Relaxed structures: F-43m YNiSb(110) on F-43m ErAuSn(110)

1 cell of YNiSb(110) on 1 of ErAuSn(110), with [1-10] along [1-10]; the film is strained by +4.8% and +4.8% in the plane and −2.8% along its normal. The learned potential PET-MAD placed the film on the substrate, for up to three pairs of terminations. DFT then relaxed up to 6 Å on each side of the interface, with the rest of the substrate held and the rest of the film rigid, and the same atoms of each slab alone.

The interface (10 Au, 10 Er, 10 Ni, 10 Sb, 10 Sn and 10 Y atoms), relaxed in r2SCAN+rVV10:
60
Lattice="4.6795 0 0 0 6.6178 0 0 0 57.6" pbc="T T F"
Sn 2.338 6.569 7.208
Au 4.678 1.525 7.393
Er 2.337 3.335 7.417
Er 0 0.027 9.744
Sn 0 3.334 9.752
Au 2.34 4.988 9.777
Sn 2.34 0 12.144
Au 0 1.654 12.144
Er 2.34 3.309 12.144
Er 0 0 14.483
Sn 0 3.309 14.483
Au 2.34 4.963 14.483
Sn 2.34 0 16.823
Au 0 1.654 16.823
Er 2.34 3.309 16.823
Er 0 0 19.163
Sn 0 3.309 19.163
Au 2.34 4.963 19.163
Sn 2.34 0 21.503
Au 0 1.654 21.503
Er 2.34 3.309 21.503
Er 0 0 23.842
Sn 0 3.309 23.842
Au 2.34 4.963 23.842
Sn 2.341 0.012 26.176
Au 0.001 1.655 26.189
Er 2.341 3.306 26.186
Au 2.342 4.959 28.462
Er 0.002 0.031 28.561
Sn 0.002 3.257 28.577
Ni 0.003 1.636 30.749
Sb 2.342 0.034 30.821
Y 2.342 3.225 30.803
Sb 0.003 3.279 32.945
Ni 2.343 4.977 32.945
Y 0.003 6.557 32.961
Ni 0.003 1.663 35.112
Y 2.343 3.255 35.11
Sb 2.343 6.592 35.115
Sb 0.003 3.285 37.272
Ni 2.344 4.967 37.272
Y 0.003 6.564 37.273
Ni 0.004 1.658 39.441
Y 2.342 3.255 39.441
Sb 2.343 6.594 39.441
Sb 0.003 3.285 41.609
Ni 2.344 4.967 41.609
Y 0.003 6.564 41.61
Ni 0.004 1.658 43.778
Y 2.342 3.255 43.779
Sb 2.343 6.594 43.778
Sb 0.003 3.285 45.946
Ni 2.344 4.967 45.947
Y 0.003 6.564 45.947
Ni 0.004 1.631 48.132
Y 2.345 3.235 48.114
Sb 2.341 6.604 48.134
Ni 2.345 4.888 50.086
Y 0.003 6.562 50.247
Sb 0.005 3.364 50.331

The slab of F-43m ErAuSn(110) alone (10 Au, 10 Er and 10 Sn atoms), relaxed in r2SCAN+rVV10:
30
Lattice="4.6795 0 0 0 6.6178 0 0 0 34.56" pbc="T T F"
Sn 2.338 6.569 6.502
Au 4.678 1.525 6.686
Er 2.337 3.335 6.71
Er 0 0.027 9.037
Sn 0 3.334 9.046
Au 2.34 4.988 9.07
Sn 2.34 0 11.437
Au 0 1.654 11.437
Er 2.34 3.309 11.437
Er 0 0 13.777
Sn 0 3.309 13.777
Au 2.34 4.963 13.777
Sn 2.34 0 16.116
Au 0 1.654 16.116
Er 2.34 3.309 16.116
Er 0 0 18.456
Sn 0 3.309 18.456
Au 2.34 4.963 18.456
Sn 2.34 0 20.796
Au 0 1.654 20.796
Er 2.34 3.309 20.796
Er 0 0 23.136
Sn 0 3.309 23.136
Au 2.34 4.963 23.136
Sn 2.34 0.027 25.488
Au 0 1.643 25.468
Er 2.34 3.307 25.486
Au 2.34 4.878 27.707
Er 0 6.595 27.771
Sn 0 3.232 28.011

The strained slab of F-43m YNiSb(110) alone (10 Ni, 10 Sb and 10 Y atoms), relaxed in r2SCAN+rVV10:
30
Lattice="4.6795 0 0 0 6.6178 0 0 0 33.6" pbc="T T F"
Sb 2.345 0.053 7.029
Y 2.345 3.25 7.114
Ni 0.005 1.629 7.303
Sb 0.006 3.303 9.21
Ni 2.345 4.882 9.218
Y 0.006 6.532 9.218
Ni 0.006 1.673 11.394
Y 2.345 3.234 11.382
Sb 2.345 6.584 11.385
Sb 0.006 3.283 13.541
Ni 2.346 4.966 13.541
Y 0.005 6.562 13.542
Ni 0.006 1.657 15.71
Y 2.345 3.254 15.71
Sb 2.346 6.592 15.709
Sb 0.006 3.283 17.878
Ni 2.346 4.966 17.878
Y 0.005 6.562 17.879
Ni 0.006 1.657 20.047
Y 2.345 3.254 20.047
Sb 2.346 6.592 20.046
Sb 0.006 3.283 22.215
Ni 2.346 4.966 22.215
Y 0.005 6.562 22.216
Ni 0.006 1.629 24.401
Y 2.348 3.233 24.382
Sb 2.343 6.602 24.402
Ni 2.347 4.887 26.355
Y 0.005 6.561 26.516
Sb 0.008 3.362 26.599
